Relaxed structures from a DFT study of one Cu atom on free-standing monolayer 1H-TaS2 with one Ta vacancy

They can include metastable forms and reference structures, such as a clean host or a free molecule. Learned potentials proposed many of the starting structures, and made any amorphous part.

A slab (CuS32Ta15), relaxed in rev-vdW-DF2:
48
Lattice="13.3021 0 0 -6.6511 11.52 0 0 0 17" pbc="T T F"
S 1.668 4.929 6.824
S 3.369 1.889 6.912
S 9.97 1.927 6.898
S 8.337 4.818 6.912
S -1.672 4.883 6.891
S 0.01 7.727 6.939
S -1.625 10.545 6.944
S 4.911 10.465 6.876
S 6.683 1.955 6.968
S 0.046 2.1 6.955
S 5.04 4.822 6.962
S -3.273 7.69 6.956
S 3.344 7.704 6.972
S 6.673 7.706 6.985
S 1.69 10.607 6.974
S -5.124 10.599 7.686
Ta 1.826 3.095 8.336
Ta 11.518 3 8.432
Ta 6.667 0.031 8.523
Ta 10.055 0 8.5
Ta 4.992 2.889 8.511
Ta 8.331 2.963 8.517
Ta 6.735 5.745 8.531
Ta 9.948 5.743 8.521
Ta 0.005 5.803 8.481
Ta 3.34 5.753 8.488
Ta -1.631 8.649 8.55
Ta 1.646 8.649 8.517
Ta 4.984 8.718 8.523
Ta 3.608 0.043 8.578
Ta 8.393 8.351 8.614
S 12.729 0.895 8.698
S -4.922 10.517 9.835
S 1.641 4.801 10.041
Cu 1.108 1.232 10.108
S 9.989 1.941 10.064
S 6.679 1.96 10.073
S -1.614 4.781 10.062
S 5.011 4.824 10.054
S 8.341 4.801 10.133
S 0.036 7.672 10.094
S 3.335 7.68 10.054
S 6.629 7.676 10.136
S 1.712 10.605 10.054
S 3.248 1.984 10.165
S -3.214 7.62 10.171
S 4.93 10.514 10.176
S -1.561 10.554 10.168

A slab (CuS32Ta15), relaxed in rev-vdW-DF2:
48
Lattice="13.3021 0 0 -6.6511 11.52 0 0 0 17" pbc="T T F"
S -3.213 7.594 6.824
S -1.532 10.506 6.823
S 6.692 1.917 6.944
S 3.282 1.98 6.899
S 8.338 4.766 6.944
S 0.043 7.655 6.923
S 6.576 7.687 6.899
S 9.995 1.91 7.034
S -1.626 4.774 6.992
S 1.632 4.793 6.998
S 4.97 4.81 6.986
S 3.315 7.71 6.998
S -4.913 10.516 7.025
S 1.704 10.542 6.992
S -0.032 1.899 7.151
S 4.99 10.598 7.151
Ta 3.602 0.05 8.328
Ta 8.408 8.375 8.328
Ta 5.042 2.84 8.499
Ta 6.712 5.732 8.499
Ta -3.32 5.767 8.517
Ta 3.313 5.767 8.55
Ta -1.618 8.615 8.475
Ta -0.004 11.512 8.517
Ta 9.855 0.025 8.627
Ta 1.699 2.933 8.584
Ta 8.279 2.899 8.551
Ta 11.557 2.973 8.628
Ta -0.005 5.834 8.561
Ta 1.596 8.609 8.56
Ta 4.96 8.583 8.584
Cu 12.698 0.349 8.732
S -5.216 10.691 9.117
S 3.324 1.853 10.041
S -3.325 7.728 10.048
S 6.708 7.714 10.041
S -1.704 10.535 10.049
S 6.643 1.911 10.099
S 1.643 4.807 10.14
S 4.998 4.794 10.051
S 8.318 4.811 10.099
S -1.68 4.872 10.147
S -0.035 7.7 10.145
S 3.309 7.694 10.14
S 1.592 10.539 10.147
S 9.932 1.946 10.177
S -0.051 2.038 10.17
S 4.86 10.545 10.17

A slab (CuS32Ta15), relaxed in rev-vdW-DF2:
48
Lattice="13.3021 0 0 -6.6511 11.52 0 0 0 17" pbc="T T F"
S -3.294 7.627 6.742
S 3.29 7.627 6.744
S 6.648 7.637 6.734
S -4.908 10.486 6.7
S 4.907 10.487 6.703
S 6.643 1.938 6.793
S 4.956 4.767 6.835
S 8.34 4.765 6.838
S 0 7.651 6.841
S -1.637 10.534 6.788
S 1.639 10.534 6.788
S 3.245 1.948 6.883
S 10.052 1.951 6.891
S -1.655 4.739 6.922
S 1.649 4.739 6.914
S -0.003 1.84 7.02
Cu 6.651 11.094 8.08
Ta 3.367 0.01 8.323
Ta 9.931 0.015 8.327
Ta -4.964 8.599 8.265
Ta 4.965 8.601 8.267
Ta 6.657 0.053 8.364
Ta 5.021 2.849 8.406
Ta 8.267 2.845 8.406
Ta 6.645 5.741 8.352
Ta -3.331 5.802 8.399
Ta -0.003 5.752 8.447
Ta 3.323 5.801 8.398
Ta -1.7 8.61 8.357
Ta 1.699 8.608 8.36
Ta -1.561 2.874 8.585
Ta 1.57 2.881 8.568
S -5.074 10.639 9.723
S 5.07 10.642 9.726
S 6.65 7.731 9.847
S 4.988 4.8 9.939
S 8.306 4.8 9.938
S -3.372 7.742 9.937
S -0.001 7.737 9.934
S 3.371 7.738 9.938
S -1.664 10.542 9.904
S 1.664 10.541 9.909
S 3.32 1.874 9.979
S 6.642 1.908 9.991
S 9.969 1.88 9.982
S -1.712 4.896 10.013
S 1.704 4.89 10.013
S -0.002 2.232 10.3

A slab (CuS32Ta15), relaxed in rev-vdW-DF2:
48
Lattice="13.3021 0 0 -6.6511 11.52 0 0 0 17" pbc="T T F"
S -1.685 4.942 6.829
S 1.68 4.94 6.827
S 3.354 1.855 6.9
S 9.941 1.858 6.9
S 8.293 4.833 6.947
S -0.002 7.729 6.93
S 6.65 1.907 6.983
S -0.005 2.011 7.041
S 5.005 4.836 6.951
S -3.328 7.726 6.993
S 3.326 7.725 6.995
S 6.647 7.709 7.041
S -1.685 10.542 6.996
S 1.682 10.54 6.996
S -5.027 10.554 7.15
S 5.019 10.554 7.151
Ta 1.848 3.089 8.334
Ta 11.448 3.095 8.336
Ta 4.981 2.938 8.504
Ta 8.317 2.933 8.504
Ta -0.001 5.803 8.477
Ta 3.318 5.761 8.518
Ta 9.971 5.765 8.518
Ta -0.003 11.51 8.549
Ta 3.392 0.004 8.585
Ta 9.904 0.008 8.584
Ta 6.657 5.726 8.553
Ta 4.945 8.537 8.63
Ta 8.358 8.534 8.627
Ta -1.599 8.605 8.563
Ta 1.607 8.61 8.563
Cu 6.648 10.833 8.734
S -0.004 1.669 9.135
S 3.263 1.952 10.046
S 10.031 1.954 10.048
S 6.65 1.937 10.059
S -1.626 4.783 10.05
S 1.62 4.782 10.051
S 4.974 4.798 10.098
S 8.323 4.795 10.102
S -3.273 7.632 10.148
S -0.002 7.642 10.142
S 3.269 7.632 10.148
S -1.667 10.546 10.143
S 1.664 10.545 10.142
S 6.648 7.638 10.173
S -4.916 10.465 10.171
S 4.91 10.467 10.172

A slab (CuS32Ta15), relaxed in rev-vdW-DF2:
48
Lattice="13.3021 0 0 -6.6511 11.52 0 0 0 17" pbc="T T F"
S 0.006 2.095 6.632
S 4.842 10.47 6.636
S 9.95 1.935 6.719
S 6.609 1.894 6.815
S 1.688 4.817 6.824
S 4.99 4.799 6.838
S 8.315 4.849 6.815
S -1.713 4.889 6.792
S 3.324 7.65 6.824
S 1.561 10.559 6.792
S 3.287 1.852 6.93
S -3.388 7.739 6.923
S -0.038 7.702 6.905
S 6.69 7.747 6.931
S -1.745 10.584 6.924
S -5.169 10.664 7.144
Ta -1.546 2.858 8.205
Ta 3.402 11.43 8.207
Ta 8.282 2.898 8.321
Ta 1.587 2.869 8.386
Ta 5.004 2.896 8.419
Ta 0.003 5.687 8.38
Ta 6.645 5.739 8.419
Ta -3.325 5.779 8.414
Ta 3.323 5.762 8.396
Ta 1.727 8.674 8.381
Ta 4.96 8.711 8.388
Ta -0.017 11.51 8.414
Ta -1.717 8.671 8.477
Ta -4.964 8.718 8.576
Ta -3.382 11.459 8.575
Cu -6.385 11.364 9.085
S 10.028 1.89 9.756
S -0.002 1.953 9.95
S -1.661 4.725 9.904
S 0.04 7.657 9.919
S 1.728 10.595 9.904
S 6.69 1.923 9.952
S 3.311 1.957 9.997
S 1.685 4.793 9.953
S 4.984 4.802 9.983
S 8.331 4.764 9.952
S 3.342 7.664 9.954
S 6.612 7.673 9.998
S 4.958 10.544 9.952
S -3.287 7.605 10.051
S -1.579 10.564 10.051
S -4.711 10.4 10.368

A slab (CuS32Ta15), relaxed in rev-vdW-DF2:
48
Lattice="13.3021 0 0 -6.6511 11.52 0 0 0 17" pbc="T T F"
S 3.305 1.998 6.738
S -3.264 7.636 6.714
S 6.572 7.661 6.741
S -1.593 10.529 6.714
S 6.702 1.932 6.805
S 1.692 4.814 6.816
S 5.007 4.79 6.818
S 8.329 4.75 6.806
S 0.032 7.663 6.849
S 3.33 7.651 6.818
S 0.013 1.949 6.891
S -1.683 4.775 6.877
S 4.974 10.537 6.901
S 1.674 10.591 6.879
S 10.058 1.872 6.954
S -5.037 10.588 7.029
Ta 3.524 0.128 8.227
Ta 8.303 8.404 8.228
Ta -1.675 8.647 8.331
Ta 6.612 0.033 8.371
Ta 1.578 2.931 8.371
Ta 5.014 2.86 8.362
Ta 8.331 2.87 8.413
Ta 0.018 5.709 8.403
Ta 6.682 5.747 8.364
Ta 3.32 5.764 8.383
Ta 9.929 5.777 8.37
Ta 1.717 8.651 8.406
Ta 4.902 8.688 8.378
Ta -1.517 2.891 8.482
Ta 3.388 11.387 8.486
S -5.203 10.684 9.15
Cu 12.887 0.235 9.798
S 3.29 1.892 9.9
S 5.018 4.783 9.925
S -3.341 7.731 9.902
S -0.024 7.693 9.906
S 6.659 7.724 9.903
S -1.716 10.549 9.902
S 6.649 1.92 9.958
S 9.991 1.912 9.988
S 1.707 4.827 9.965
S 8.314 4.801 9.958
S -1.71 4.89 9.955
S 3.322 7.626 9.968
S 1.559 10.556 9.958
S 0.022 2.309 10.278
S 4.658 10.343 10.286

A slab (CuS32Ta15), relaxed in rev-vdW-DF2:
48
Lattice="13.3021 0 0 -6.6511 11.52 0 0 0 17" pbc="T T F"
S 9.929 1.942 6.742
S -0.025 2.03 6.699
S -1.695 4.859 6.748
S 4.876 10.519 6.698
S 1.591 10.55 6.748
S 6.602 1.906 6.835
S 1.658 4.828 6.791
S 5.004 4.786 6.792
S 8.297 4.841 6.835
S 3.295 7.662 6.79
S 3.314 1.837 6.892
S -3.377 7.715 6.916
S -0.028 7.691 6.855
S 6.712 7.724 6.891
S -1.724 10.578 6.918
S -5.064 10.598 7.02
Cu 12.942 0.202 8.072
Ta -1.683 2.914 8.264
Ta 1.695 2.902 8.332
Ta 4.98 8.593 8.332
Ta 3.281 11.513 8.264
Ta 4.984 2.929 8.414
Ta 8.274 2.898 8.354
Ta -3.298 5.735 8.4
Ta -0.037 5.725 8.361
Ta 3.383 5.721 8.366
Ta 6.603 5.732 8.414
Ta 1.671 8.68 8.361
Ta 0.031 11.502 8.399
Ta -1.683 8.644 8.451
Ta -4.943 8.722 8.574
Ta -3.38 11.431 8.577
S 0.028 1.8 9.726
S 5.1 10.588 9.726
S 10.015 1.892 9.838
S 6.652 1.917 9.948
S -1.638 4.728 9.935
S 1.651 4.804 9.911
S 8.312 4.793 9.948
S 0.045 7.649 9.927
S 3.312 7.681 9.911
S 1.732 10.566 9.934
S 3.292 1.937 9.985
S 4.975 4.803 10.004
S -3.273 7.588 10.017
S 6.615 7.693 9.984
S -1.56 10.551 10.016
S -4.716 10.397 10.302
